Relaxed point defects in Ga9Se9Sb7 (R3)

Each is one defect in a periodic cell, named by the atoms that it adds and removes. Nearby atoms may have rearranged, and its site needn't be the most stable one. Unless it was free, the lattice is the bulk crystal's, which may come from another functional.

One interstitial Sb atom (Ga18Sb15Se18, charge -1), relaxed in r2SCAN+rVV10:
51
Lattice="-5.5649 -9.6387 0 -11.1299 0 0 -5.5649 -3.2129 -13.7105" pbc="T T T"
Ga -16.596 -11.877 -12.556
Ga -12.965 -11.851 -12.558
Ga -20.378 -11.853 -12.51
Ga -18.493 -8.634 -12.527
Ga -14.787 -8.646 -12.509
Ga -11.07 -8.641 -12.526
Ga -16.652 -5.427 -12.506
Ga -12.939 -5.389 -12.504
Ga -9.24 -5.445 -12.521
Se -18.457 -10.804 -11.401
Se -11.125 -10.782 -11.358
Se -12.925 -7.548 -11.36
Se -7.389 -4.352 -11.356
Se -14.781 -10.787 -11.321
Se -16.645 -7.574 -11.326
Se -9.218 -7.586 -11.331
Se -11.072 -4.352 -11.309
Se -14.806 -4.349 -11.305
Sb -9.084 -10.65 -8.663
Sb -9.157 -6.01 -7.919
Sb -12.989 -4.053 -7.764
Sb -6.058 -3.242 -7.786
Sb -12.527 -8.599 -7.69
Sb -16.088 -6.974 -7.374
Sb -15.368 -11.25 -7.296
Sb -18.005 -9.738 -7.219
Sb -10.772 -10.527 -6.392
Sb -11.491 -6.323 -6.299
Sb -15.28 -4.54 -6.105
Sb -8.219 -4.03 -6.076
Sb -7.432 -7.087 -5.882
Sb -14.618 -8.903 -5.752
Sb -11.924 -2.467 -5.622
Se -9.234 -7.543 -2.471
Se -5.524 -1.143 -2.472
Se -12.934 -7.57 -2.414
Se -5.513 -7.563 -2.439
Se -11.067 -4.358 -2.419
Se -7.36 -4.339 -2.389
Se -3.643 -4.345 -2.414
Se -9.235 -1.154 -2.414
Se -1.813 -1.135 -2.416
Ga -11.055 -8.653 -1.273
Ga -7.4 -8.621 -1.269
Ga -14.802 -8.641 -1.239
Ga -12.926 -5.424 -1.237
Ga -9.223 -5.431 -1.231
Ga -5.501 -5.426 -1.238
Ga -11.093 -2.22 -1.229
Ga -7.362 -2.189 -1.225
Ga -3.683 -2.199 -1.238

One interstitial Sb atom (Ga18Sb15Se18, charge -3), loosely relaxed in r2SCAN+rVV10:
51
Lattice="-5.5649 -9.6387 0 -11.1299 0 0 -5.5649 -3.2129 -13.7105" pbc="T T T"
Ga -18.438 -8.666 -12.627
Ga -16.67 -11.634 -12.532
Ga -11.038 -8.558 -12.461
Ga -20.42 -11.824 -12.406
Ga -14.687 -8.492 -12.424
Ga -16.6 -5.254 -12.359
Ga -12.935 -5.296 -12.382
Ga -9.165 -5.259 -12.442
Ga -12.842 -11.698 -12.335
Se -16.647 -7.487 -11.375
Se -9.12 -7.48 -11.421
Se -14.765 -10.635 -11.258
Se -11.039 -4.176 -11.31
Se -18.487 -10.666 -11.224
Se -12.838 -7.441 -11.212
Se -7.349 -4.218 -11.167
Se -11.038 -10.601 -11.11
Se -14.76 -4.319 -11.07
Sb -8.745 -6.259 -8.057
Sb -12.429 -9.626 -7.833
Sb -13.398 -3.989 -7.827
Sb -5.909 -3.337 -7.689
Sb -11.704 -6.672 -7.635
Sb -16.195 -7.579 -7.52
Sb -10.062 -2.047 -7.355
Sb -8.083 -10.38 -7.102
Sb -8.261 -4.142 -6.183
Sb -15.402 -5.206 -6.146
Sb -10.7 -10.841 -5.917
Sb -14.599 -9.442 -5.931
Sb -7.531 -7.613 -5.872
Sb -12.136 -2.857 -5.562
Sb -10.854 -6.138 -4.996
Se -12.575 -7.198 -3.128
Se -5.324 -7.458 -2.28
Se -7.286 -4.188 -2.332
Se -3.594 -4.149 -2.339
Se -5.469 -0.976 -2.273
Se -9.125 -0.918 -2.254
Se -1.698 -0.944 -2.292
Se -9.079 -7.44 -2.212
Se -10.945 -4.113 -2.208
Ga -12.874 -5.467 -1.385
Ga -11.279 -8.364 -1.3
Ga -5.441 -5.304 -1.186
Ga -7.187 -8.464 -1.055
Ga -14.336 -8.321 -1.091
Ga -9.113 -5.279 -1.126
Ga -7.332 -2.063 -1.107
Ga -10.966 -1.953 -1.058
Ga -3.57 -2.014 -1.141

One interstitial Sb atom (Ga18Sb15Se18, charge +2, atomic moments summing to 0.5 μB), loosely relaxed in r2SCAN+rVV10:
51
Lattice="-5.5649 -9.6387 0 -11.1299 0 0 -5.5649 -3.2129 -13.7105" pbc="T T T"
Ga -13.037 -11.784 -12.455
Ga -14.935 -8.581 -12.47
Ga -20.458 -11.826 -12.416
Ga -16.721 -11.812 -12.396
Ga -18.614 -8.582 -12.413
Ga -11.172 -8.588 -12.414
Ga -16.753 -5.375 -12.444
Ga -9.328 -5.361 -12.396
Ga -13.043 -5.317 -12.43
Se -18.598 -10.743 -11.264
Se -14.872 -10.7 -11.262
Se -13.068 -7.488 -11.316
Se -7.461 -4.276 -11.255
Se -11.177 -10.737 -11.242
Se -16.758 -7.514 -11.249
Se -9.334 -7.514 -11.21
Se -14.908 -4.315 -11.218
Se -11.176 -4.307 -11.204
Sb -11.745 -8.653 -8.374
Sb -5.605 -3.597 -7.768
Sb -12.763 -4.342 -7.738
Sb -9.381 -2.036 -7.663
Sb -18.652 -9.911 -7.644
Sb -8.181 -5.912 -7.632
Sb -15.93 -6.993 -7.548
Sb -10.21 -10.553 -6.776
Sb -10.981 -6.412 -6.651
Sb -14.003 -9.152 -6.582
Sb -11.748 -2.276 -5.993
Sb -14.913 -4.889 -5.911
Sb -7.772 -3.651 -5.906
Sb -6.957 -7.772 -5.79
Sb -11.533 -8.767 -4.936
Se -9.335 -7.516 -2.362
Se -11.203 -4.294 -2.381
Se -9.333 -1.087 -2.39
Se -1.913 -1.083 -2.355
Se -13.034 -7.513 -2.257
Se -5.59 -7.499 -2.332
Se -7.465 -4.3 -2.283
Se -3.772 -4.277 -2.312
Se -5.613 -1.089 -2.306
Ga -7.462 -8.579 -1.182
Ga -9.366 -5.363 -1.184
Ga -11.18 -2.158 -1.181
Ga -7.51 -2.138 -1.152
Ga -14.918 -8.624 -1.14
Ga -11.154 -8.59 -1.108
Ga -5.605 -5.375 -1.121
Ga -13.042 -5.327 -1.137
Ga -3.738 -2.153 -1.121

One interstitial Se atom (Ga18Sb14Se19, charge +2), relaxed in r2SCAN+rVV10:
51
Lattice="-5.5649 -9.6387 0 -11.1299 0 0 -5.5649 -3.2129 -13.7105" pbc="T T T"
Ga -20.381 -11.874 -12.496
Ga -12.972 -11.854 -12.496
Ga -16.659 -11.847 -12.479
Ga -18.531 -8.662 -12.46
Ga -14.818 -8.642 -12.488
Ga -11.119 -8.632 -12.472
Ga -9.266 -5.458 -12.485
Ga -16.68 -5.443 -12.478
Ga -12.976 -5.439 -12.47
Se -18.529 -10.815 -11.3
Se -14.803 -10.781 -11.297
Se -11.103 -10.783 -11.323
Se -16.675 -7.585 -11.292
Se -12.97 -7.573 -11.279
Se -9.257 -7.588 -11.288
Se -14.827 -4.366 -11.284
Se -11.105 -4.364 -11.32
Se -7.419 -4.372 -11.325
Sb -5.977 -3.099 -8.319
Sb -12.559 -4.359 -7.716
Sb -18.898 -9.939 -7.608
Sb -8.909 -5.854 -7.578
Sb -15.269 -11.156 -7.511
Sb -12.192 -8.437 -7.434
Sb -16.089 -7.298 -7.345
Sb -10.421 -10.644 -6.674
Sb -15.242 -4.615 -6.679
Sb -7.947 -3.494 -6.191
Sb -11.248 -6.214 -5.856
Sb -11.992 -2.194 -5.856
Sb -7.377 -7.653 -5.808
Sb -14.419 -9.05 -5.695
Se -4.479 -2.828 -4.787
Se -12.959 -7.584 -2.4
Se -9.251 -7.559 -2.413
Se -5.541 -7.585 -2.4
Se -11.115 -4.356 -2.388
Se -7.388 -4.362 -2.411
Se -9.268 -1.171 -2.401
Se -1.85 -1.15 -2.395
Se -3.677 -4.409 -2.315
Se -5.562 -1.121 -2.326
Ga -14.821 -8.664 -1.222
Ga -11.094 -8.599 -1.193
Ga -7.408 -8.646 -1.221
Ga -12.924 -5.469 -1.181
Ga -5.576 -5.458 -1.192
Ga -9.247 -5.421 -1.217
Ga -11.127 -2.219 -1.202
Ga -7.429 -2.239 -1.197
Ga -3.692 -2.225 -1.196

One interstitial Se atom (Ga18Sb14Se19, charge -2), relaxed in r2SCAN+rVV10:
51
Lattice="-5.5649 -9.6387 0 -11.1299 0 0 -5.5649 -3.2129 -13.7105" pbc="T T T"
Ga -20.412 -11.789 -12.477
Ga -16.671 -11.795 -12.506
Ga -12.961 -11.796 -12.497
Ga -18.602 -8.584 -12.472
Ga -14.844 -8.53 -12.505
Ga -16.723 -5.333 -12.482
Ga -11.156 -8.544 -12.357
Ga -12.96 -5.364 -12.35
Ga -9.294 -5.393 -12.356
Se -14.821 -10.685 -11.358
Se -18.525 -10.743 -11.315
Se -11.126 -10.734 -11.258
Se -16.73 -7.502 -11.338
Se -14.864 -4.283 -11.263
Se -13.043 -7.5 -11.184
Se -9.272 -7.541 -11.164
Se -7.418 -4.268 -11.247
Se -11.115 -4.235 -11.202
Sb -12.803 -4.68 -7.995
Sb -11.826 -8.738 -7.948
Sb -8.719 -5.867 -7.913
Sb -15.085 -11.437 -7.725
Sb -7.945 -10.025 -7.737
Sb -15.921 -7.31 -7.662
Sb -5.54 -3.203 -7.742
Sb -11.116 -6.424 -6.412
Sb -10.33 -10.523 -6.218
Sb -15.019 -5.03 -6.191
Sb -7.948 -3.701 -6.202
Sb -11.928 -2.306 -6.185
Sb -14.29 -9.178 -6.109
Sb -7.158 -7.819 -6.043
Se -16.683 -9.705 -4.609
Se -12.984 -7.503 -2.389
Se -9.259 -7.491 -2.396
Se -11.146 -4.281 -2.392
Se -1.892 -1.089 -2.377
Se -5.546 -7.444 -2.345
Se -7.379 -4.268 -2.312
Se -3.737 -4.259 -2.3
Se -9.197 -1.123 -2.294
Se -5.552 -1.112 -2.297
Ga -14.842 -8.577 -1.197
Ga -11.119 -8.574 -1.215
Ga -7.404 -8.58 -1.219
Ga -13.004 -5.363 -1.193
Ga -9.272 -5.336 -1.219
Ga -11.142 -2.13 -1.209
Ga -5.557 -5.356 -1.069
Ga -7.38 -2.158 -1.052
Ga -3.687 -2.138 -1.065

One interstitial Se atom (Ga18Sb14Se19, charge -4), relaxed in r2SCAN+rVV10:
51
Lattice="-5.5649 -9.6387 0 -11.1299 0 0 -5.5649 -3.2129 -13.7105" pbc="T T T"
Ga -20.369 -11.881 -12.658
Ga -14.992 -8.394 -12.68
Ga -16.745 -11.774 -12.636
Ga -11.179 -8.556 -12.56
Ga -18.571 -8.532 -12.596
Ga -13.145 -5.34 -12.565
Ga -16.963 -5.002 -12.495
Ga -13.09 -11.849 -12.406
Ga -9.247 -5.285 -12.4
Se -11.072 -10.754 -11.516
Se -18.581 -10.699 -11.459
Se -14.993 -10.577 -11.493
Se -13.064 -7.507 -11.414
Se -9.319 -7.521 -11.361
Se -16.805 -7.384 -11.41
Se -11.222 -4.258 -11.405
Se -14.847 -4.235 -11.243
Se -7.724 -4.125 -10.895
Se -12.899 -10.771 -9.002
Sb -5.581 -3.008 -7.75
Sb -15.936 -7.318 -7.643
Sb -8.787 -5.961 -7.615
Sb -15.119 -11.389 -7.54
Sb -7.952 -10.089 -7.536
Sb -11.966 -8.566 -7.49
Sb -12.71 -4.554 -7.505
Sb -7.876 -3.692 -6.107
Sb -10.326 -10.485 -5.983
Sb -7.159 -7.776 -6.022
Sb -15.109 -5.109 -6.013
Sb -14.392 -9.073 -5.926
Sb -11.023 -6.197 -5.811
Sb -12.191 -2.336 -5.773
Se -9.076 -1.096 -2.717
Se -11.142 -4.422 -2.621
Se -12.949 -7.519 -2.523
Se -9.165 -7.662 -2.431
Se -7.392 -4.343 -2.441
Se -3.694 -4.263 -2.388
Se -5.544 -7.567 -2.344
Se -5.43 -1.186 -2.348
Se -1.606 -1.23 -2.303
Ga -14.745 -8.729 -1.381
Ga -9.319 -5.431 -1.369
Ga -11.112 -8.628 -1.335
Ga -12.931 -5.382 -1.321
Ga -7.444 -2.177 -1.273
Ga -5.542 -5.382 -1.247
Ga -7.354 -8.783 -1.133
Ga -3.503 -2.142 -1.133
Ga -10.49 -2.509 -1.022

One interstitial Se atom (Ga18Sb14Se19, charge +1, atomic moments summing to 0.5 μB), loosely relaxed in r2SCAN+rVV10:
51
Lattice="-5.5649 -9.6387 0 -11.1299 0 0 -5.5649 -3.2129 -13.7105" pbc="T T T"
Ga -20.385 -11.886 -12.473
Ga -12.974 -11.865 -12.481
Ga -14.818 -8.65 -12.478
Ga -11.12 -8.641 -12.475
Ga -9.264 -5.467 -12.491
Ga -16.683 -5.448 -12.467
Ga -16.663 -11.856 -12.443
Ga -18.539 -8.685 -12.447
Ga -12.979 -5.446 -12.449
Se -18.536 -10.83 -11.264
Se -14.801 -10.784 -11.277
Se -11.109 -10.786 -11.309
Se -16.681 -7.596 -11.289
Se -12.969 -7.585 -11.269
Se -9.263 -7.595 -11.28
Se -14.833 -4.376 -11.263
Se -11.099 -4.381 -11.299
Se -7.424 -4.382 -11.313
Sb -5.918 -3.18 -8.268
Sb -12.667 -4.302 -7.755
Sb -18.81 -9.8 -7.673
Sb -8.896 -5.864 -7.631
Sb -15.217 -11.209 -7.527
Sb -12.232 -8.402 -7.474
Sb -16.142 -7.449 -7.475
Sb -10.372 -10.585 -6.806
Sb -15.26 -4.68 -6.499
Sb -7.934 -3.55 -6.199
Sb -11.267 -6.151 -5.952
Sb -12.007 -2.141 -5.933
Sb -7.374 -7.603 -5.821
Sb -14.446 -9.062 -5.745
Se -4.373 -2.599 -4.868
Se -12.96 -7.59 -2.375
Se -9.26 -7.57 -2.38
Se -5.538 -7.594 -2.376
Se -11.122 -4.365 -2.365
Se -7.388 -4.359 -2.396
Se -9.268 -1.177 -2.377
Se -1.847 -1.155 -2.38
Se -3.674 -4.41 -2.34
Se -5.579 -1.108 -2.295
Ga -14.818 -8.67 -1.198
Ga -7.41 -8.656 -1.203
Ga -11.105 -8.606 -1.151
Ga -12.95 -5.47 -1.166
Ga -5.563 -5.452 -1.192
Ga -9.246 -5.425 -1.204
Ga -11.128 -2.225 -1.186
Ga -7.428 -2.239 -1.171
Ga -3.7 -2.238 -1.205

One interstitial Se atom (Ga18Sb14Se19, charge -1, atomic moments summing to 0.5 μB), loosely relaxed in r2SCAN+rVV10:
51
Lattice="-5.5649 -9.6387 0 -11.1299 0 0 -5.5649 -3.2129 -13.7105" pbc="T T T"
Ga -20.406 -11.812 -12.473
Ga -16.67 -11.8 -12.501
Ga -12.962 -11.793 -12.483
Ga -18.592 -8.587 -12.474
Ga -14.847 -8.538 -12.501
Ga -16.722 -5.351 -12.458
Ga -11.142 -8.563 -12.371
Ga -12.976 -5.361 -12.379
Ga -9.298 -5.392 -12.355
Se -14.824 -10.688 -11.351
Se -18.527 -10.749 -11.322
Se -11.116 -10.742 -11.261
Se -16.729 -7.518 -11.318
Se -13.025 -7.502 -11.218
Se -9.269 -7.541 -11.178
Se -14.864 -4.297 -11.248
Se -11.13 -4.253 -11.209
Se -7.422 -4.272 -11.246
Sb -11.825 -8.77 -7.931
Sb -8.732 -5.814 -7.855
Sb -12.805 -4.653 -7.909
Sb -15.043 -11.413 -7.753
Sb -7.973 -10.024 -7.77
Sb -15.823 -7.262 -7.723
Sb -5.538 -3.201 -7.713
Sb -11.128 -6.449 -6.4
Sb -10.319 -10.526 -6.181
Sb -7.949 -3.65 -6.156
Sb -11.89 -2.235 -6.207
Sb -14.243 -9.151 -6.147
Sb -7.08 -7.806 -6.133
Sb -15.037 -5.024 -6.131
Se -16.809 -9.671 -4.696
Se -12.981 -7.511 -2.388
Se -9.258 -7.497 -2.394
Se -11.145 -4.285 -2.386
Se -5.55 -7.45 -2.324
Se -7.384 -4.277 -2.321
Se -3.736 -4.273 -2.312
Se -9.228 -1.124 -2.314
Se -5.559 -1.114 -2.314
Se -1.918 -1.116 -2.315
Ga -14.835 -8.589 -1.196
Ga -11.117 -8.583 -1.216
Ga -7.411 -8.582 -1.203
Ga -13.002 -5.369 -1.195
Ga -9.273 -5.343 -1.216
Ga -11.143 -2.147 -1.182
Ga -5.559 -5.349 -1.084
Ga -7.4 -2.158 -1.089
Ga -3.73 -2.169 -1.062

Ga in place of one Sb atom (Ga19Sb13Se18, charge -2), relaxed in r2SCAN+rVV10:
50
Lattice="-5.5649 -9.6387 0 -11.1299 0 0 -5.5649 -3.2129 -13.7105" pbc="T T T"
Ga -9.427 -5.238 -12.796
Ga -16.719 -11.807 -12.657
Ga -12.965 -11.738 -12.568
Ga -18.536 -8.601 -12.559
Ga -20.422 -11.793 -12.501
Ga -14.826 -8.562 -12.522
Ga -11.158 -8.57 -12.515
Ga -13.088 -5.365 -12.469
Ga -16.701 -5.34 -12.511
Se -9.271 -7.392 -11.529
Se -7.52 -4.284 -11.491
Se -14.848 -10.723 -11.399
Se -16.711 -7.503 -11.359
Se -18.547 -10.72 -11.345
Se -11.131 -10.698 -11.305
Se -12.995 -7.536 -11.263
Se -11.144 -4.281 -11.339
Se -14.927 -4.25 -11.215
Sb -15.965 -7.356 -7.565
Sb -8.846 -5.991 -7.507
Sb -12.766 -4.619 -7.509
Sb -9.601 -1.839 -7.548
Sb -5.588 -3.183 -7.396
Sb -8.062 -10.11 -7.3
Sb -11.92 -8.815 -7.24
Ga -10.342 -10.658 -5.958
Sb -14.448 -9.214 -5.897
Sb -7.175 -7.768 -5.89
Sb -15.149 -5.134 -5.935
Sb -8.027 -3.697 -5.941
Sb -11.929 -2.362 -5.899
Sb -11.181 -6.425 -5.831
Se -5.288 -1.085 -3.459
Se -13.001 -7.541 -2.471
Se -9.327 -7.529 -2.364
Se -5.555 -7.445 -2.437
Se -11.067 -4.285 -2.423
Se -3.635 -4.323 -2.393
Se -9.22 -1.069 -2.393
Se -1.741 -1.037 -2.449
Se -7.341 -4.108 -2.288
Ga -3.852 -2.002 -1.615
Ga -11.304 -9.033 -1.411
Ga -7.417 -8.532 -1.284
Ga -12.896 -5.423 -1.263
Ga -14.863 -8.56 -1.249
Ga -9.204 -5.342 -1.237
Ga -5.546 -5.324 -1.226
Ga -11.059 -2.146 -1.226
Ga -7.167 -1.781 -1.165

Ga in place of one Sb atom (Ga19Sb13Se18, charge -4), loosely relaxed in r2SCAN+rVV10:
50
Lattice="-5.5649 -9.6387 0 -11.1299 0 0 -5.5649 -3.2129 -13.7105" pbc="T T T"
Ga -16.544 -11.816 -12.588
Ga -9.131 -5.401 -12.642
Ga -12.751 -5.287 -12.565
Ga -20.277 -11.827 -12.515
Ga -12.907 -11.825 -12.451
Ga -14.72 -8.605 -12.529
Ga -11.005 -8.583 -12.509
Ga -16.61 -5.344 -12.49
Ga -18.495 -8.636 -12.446
Se -16.595 -7.53 -11.355
Se -12.878 -7.479 -11.383
Se -18.436 -10.781 -11.282
Se -11.013 -10.738 -11.334
Se -9.185 -7.547 -11.256
Se -14.705 -4.329 -11.326
Se -14.69 -10.677 -11.247
Se -10.928 -4.289 -11.234
Se -7.294 -4.311 -11.246
Sb -5.834 -3.123 -7.674
Sb -12.177 -8.621 -7.557
Sb -15.403 -11.366 -7.525
Sb -16.18 -7.241 -7.523
Sb -9.002 -5.883 -7.526
Sb -12.944 -4.48 -7.529
Sb -8.193 -9.998 -7.445
Ga -10.619 -10.535 -6.282
Sb -15.387 -4.91 -5.999
Sb -8.14 -3.564 -6
Sb -14.531 -9.092 -5.936
Sb -7.409 -7.703 -5.874
Sb -11.383 -6.378 -5.933
Sb -12.176 -2.225 -5.874
Se -5.301 -1.126 -3.96
Se -13.007 -7.463 -2.421
Se -3.622 -4.399 -2.384
Se -9.344 -7.639 -2.331
Se -5.573 -7.584 -2.347
Se -11.058 -4.316 -2.335
Se -7.318 -4.254 -2.322
Se -9.13 -1.157 -2.349
Se -1.91 -1.154 -2.31
Ga -4.169 -2.176 -1.425
Ga -11.377 -9.005 -1.339
Ga -14.79 -8.646 -1.252
Ga -7.462 -8.654 -1.183
Ga -12.927 -5.395 -1.16
Ga -9.164 -5.439 -1.245
Ga -5.516 -5.405 -1.231
Ga -11.071 -2.128 -1.214
Ga -6.701 -1.71 -1.23

Ga in place of one Sb atom (Ga19Sb13Se18, charge -1, atomic moments summing to 0.4 μB), loosely relaxed in r2SCAN+rVV10:
50
Lattice="-5.5649 -9.6387 0 -11.1299 0 0 -5.5649 -3.2129 -13.7105" pbc="T T T"
Ga -14.706 -8.56 -12.554
Ga -20.277 -11.792 -12.505
Ga -16.567 -11.793 -12.535
Ga -12.837 -11.777 -12.518
Ga -18.425 -8.591 -12.525
Ga -10.99 -8.591 -12.509
Ga -16.591 -5.349 -12.52
Ga -12.852 -5.338 -12.524
Ga -9.159 -5.34 -12.509
Se -14.702 -10.701 -11.367
Se -16.565 -7.509 -11.367
Se -12.852 -7.489 -11.361
Se -18.408 -10.727 -11.325
Se -10.99 -10.719 -11.299
Se -9.141 -7.499 -11.34
Se -14.726 -4.301 -11.327
Se -11.006 -4.278 -11.307
Se -7.304 -4.275 -11.318
Sb -12.324 -8.7 -7.555
Sb -5.932 -3.25 -7.622
Sb -9.946 -1.821 -7.599
Sb -8.29 -10.046 -7.507
Sb -16.289 -7.299 -7.543
Sb -9.137 -5.974 -7.547
Sb -13.07 -4.576 -7.541
Ga -10.723 -10.584 -6.365
Sb -8.308 -3.661 -6.059
Sb -14.699 -9.2 -6.025
Sb -7.507 -7.765 -5.959
Sb -11.504 -6.456 -5.978
Sb -15.464 -5.041 -6.001
Sb -12.283 -2.306 -5.994
Se -5.43 -1.08 -2.485
Se -12.866 -7.517 -2.433
Se -9.145 -7.496 -2.435
Se -5.418 -7.502 -2.44
Se -11.003 -4.283 -2.447
Se -7.255 -4.287 -2.417
Se -3.564 -4.275 -2.4
Se -9.147 -1.092 -2.417
Se -1.735 -1.056 -2.423
Ga -10.998 -8.592 -1.263
Ga -9.142 -5.345 -1.27
Ga -14.717 -8.586 -1.233
Ga -7.282 -8.556 -1.244
Ga -12.844 -5.375 -1.246
Ga -5.418 -5.373 -1.228
Ga -11.017 -2.147 -1.244
Ga -7.267 -2.136 -1.247
Ga -3.596 -2.126 -1.232

Ga in place of one Sb atom (Ga19Sb13Se18, charge -3, atomic moments summing to 0.6 μB), relaxed in r2SCAN+rVV10:
50
Lattice="-5.5649 -9.6387 0 -11.1299 0 0 -5.5649 -3.2129 -13.7105" pbc="T T T"
Ga -16.592 -11.85 -12.66
Ga -9.21 -5.335 -12.679
Ga -20.309 -11.828 -12.513
Ga -12.89 -11.801 -12.497
Ga -18.471 -8.635 -12.507
Ga -14.731 -8.591 -12.529
Ga -11.038 -8.599 -12.519
Ga -16.622 -5.359 -12.497
Ga -12.848 -5.342 -12.54
Se -16.608 -7.535 -11.354
Se -9.186 -7.504 -11.377
Se -18.438 -10.775 -11.333
Se -14.742 -10.719 -11.345
Se -11.024 -10.734 -11.312
Se -12.889 -7.52 -11.335
Se -14.757 -4.318 -11.299
Se -10.997 -4.295 -11.28
Se -7.34 -4.302 -11.318
Sb -15.379 -11.372 -7.525
Sb -16.169 -7.255 -7.514
Sb -9.014 -5.901 -7.494
Sb -12.955 -4.505 -7.493
Sb -5.809 -3.101 -7.534
Sb -8.22 -10.005 -7.37
Sb -12.152 -8.666 -7.402
Ga -10.578 -10.537 -6.145
Sb -8.179 -3.586 -5.962
Sb -14.579 -9.114 -5.902
Sb -7.384 -7.7 -5.86
Sb -11.377 -6.368 -5.864
Sb -15.378 -4.971 -5.95
Sb -12.147 -2.247 -5.878
Se -5.305 -1.075 -3.726
Se -12.97 -7.514 -2.455
Se -5.531 -7.552 -2.403
Se -3.605 -4.361 -2.386
Se -11.036 -4.305 -2.385
Se -9.125 -1.138 -2.352
Se -1.833 -1.118 -2.36
Se -9.283 -7.579 -2.345
Se -7.286 -4.212 -2.329
Ga -4.084 -2.079 -1.496
Ga -11.268 -9.055 -1.449
Ga -14.781 -8.617 -1.253
Ga -7.402 -8.621 -1.224
Ga -12.888 -5.416 -1.22
Ga -9.157 -5.386 -1.243
Ga -5.487 -5.399 -1.24
Ga -11.053 -2.146 -1.218
Ga -6.874 -1.83 -1.242

Ga in place of one Se atom (Ga19Sb14Se17, charge +1), loosely relaxed in r2SCAN+rVV10:
50
Lattice="-5.5649 -9.6387 0 -11.1299 0 0 -5.5649 -3.2129 -13.7105" pbc="T T T"
Ga -11.19 -8.533 -12.724
Ga -20.397 -11.788 -12.554
Ga -16.699 -11.768 -12.603
Ga -12.983 -11.747 -12.588
Ga -18.559 -8.568 -12.583
Ga -16.798 -5.286 -12.565
Ga -9.314 -5.311 -12.573
Ga -14.858 -8.476 -12.483
Ga -13.097 -5.36 -12.545
Se -9.323 -7.494 -11.477
Se -18.537 -10.705 -11.393
Se -14.855 -10.672 -11.422
Se -11.126 -10.651 -11.447
Se -16.759 -7.437 -11.372
Se -11.202 -4.267 -11.428
Se -12.964 -7.497 -11.343
Se -14.927 -4.264 -11.336
Se -7.498 -4.22 -11.344
Sb -19.02 -10.144 -7.588
Sb -15.856 -7.468 -7.55
Sb -12.625 -4.671 -7.528
Sb -11.835 -8.784 -7.431
Sb -8.637 -6.002 -7.274
Sb -5.512 -3.264 -7.299
Sb -9.416 -1.918 -7.217
Sb -7.045 -7.985 -5.863
Sb -14.99 -5.235 -5.92
Sb -11.954 -2.369 -5.887
Sb -10.15 -10.591 -5.831
Sb -14.228 -9.167 -5.807
Sb -11.097 -6.494 -5.815
Sb -7.79 -3.793 -5.614
Ga -7.245 -4.26 -2.94
Se -5.462 -7.578 -2.496
Se -12.963 -7.504 -2.519
Se -9.191 -7.266 -2.451
Se -11.162 -4.187 -2.506
Se -3.613 -4.244 -2.457
Se -9.41 -1.042 -2.484
Se -2.007 -0.961 -2.511
Se -5.762 -1.226 -2.411
Ga -5.573 -5.381 -1.514
Ga -14.785 -8.598 -1.264
Ga -11.14 -8.56 -1.336
Ga -7.397 -8.489 -1.306
Ga -12.943 -5.384 -1.296
Ga -7.791 -2.36 -1.258
Ga -3.784 -2.114 -1.279
Ga -11.297 -2.038 -1.306
Ga -9.331 -5.073 -1.21

Ga in place of one Se atom (Ga19Sb14Se17, charge +3), loosely relaxed in r2SCAN+rVV10:
50
Lattice="-5.5649 -9.6387 0 -11.1299 0 0 -5.5649 -3.2129 -13.7105" pbc="T T T"
Ga -16.68 -11.789 -12.564
Ga -18.546 -8.599 -12.562
Ga -20.382 -11.846 -12.526
Ga -12.977 -11.806 -12.528
Ga -14.838 -8.546 -12.482
Ga -16.731 -5.343 -12.529
Ga -9.259 -5.342 -12.495
Ga -11.159 -8.561 -12.352
Ga -12.992 -5.383 -12.306
Se -18.536 -10.739 -11.388
Se -14.834 -10.709 -11.38
Se -16.729 -7.498 -11.382
Se -11.099 -10.762 -11.342
Se -9.232 -7.502 -11.337
Se -14.893 -4.293 -11.277
Se -11.098 -4.256 -11.308
Se -7.422 -4.282 -11.3
Se -13.015 -7.53 -11.205
Sb -7.932 -10.08 -7.66
Sb -12.704 -4.616 -7.689
Sb -11.897 -8.774 -7.569
Sb -15.89 -7.38 -7.645
Sb -9.587 -1.782 -7.568
Sb -8.742 -6.062 -7.487
Sb -5.483 -3.218 -7.434
Sb -8.003 -3.671 -6.092
Sb -10.219 -10.532 -5.964
Sb -14.296 -9.167 -5.979
Sb -7.082 -7.906 -5.964
Sb -11.18 -6.457 -6
Sb -14.997 -5.166 -6.002
Sb -11.981 -2.337 -6.045
Ga -8.313 -3.744 -3.302
Se -12.975 -7.528 -2.543
Se -9.219 -7.437 -2.472
Se -11.117 -4.286 -2.48
Se -9.241 -1.204 -2.482
Se -1.88 -1.05 -2.486
Se -5.541 -7.472 -2.435
Se -3.777 -4.269 -2.426
Se -5.618 -1.156 -2.396
Ga -14.78 -8.568 -1.274
Ga -7.41 -8.575 -1.255
Ga -11.128 -8.536 -1.291
Ga -13.012 -5.433 -1.293
Ga -11.193 -2.141 -1.262
Ga -9.214 -5.312 -1.229
Ga -3.689 -2.13 -1.215
Ga -5.373 -5.476 -1.079
Ga -7.425 -2.045 -1.035
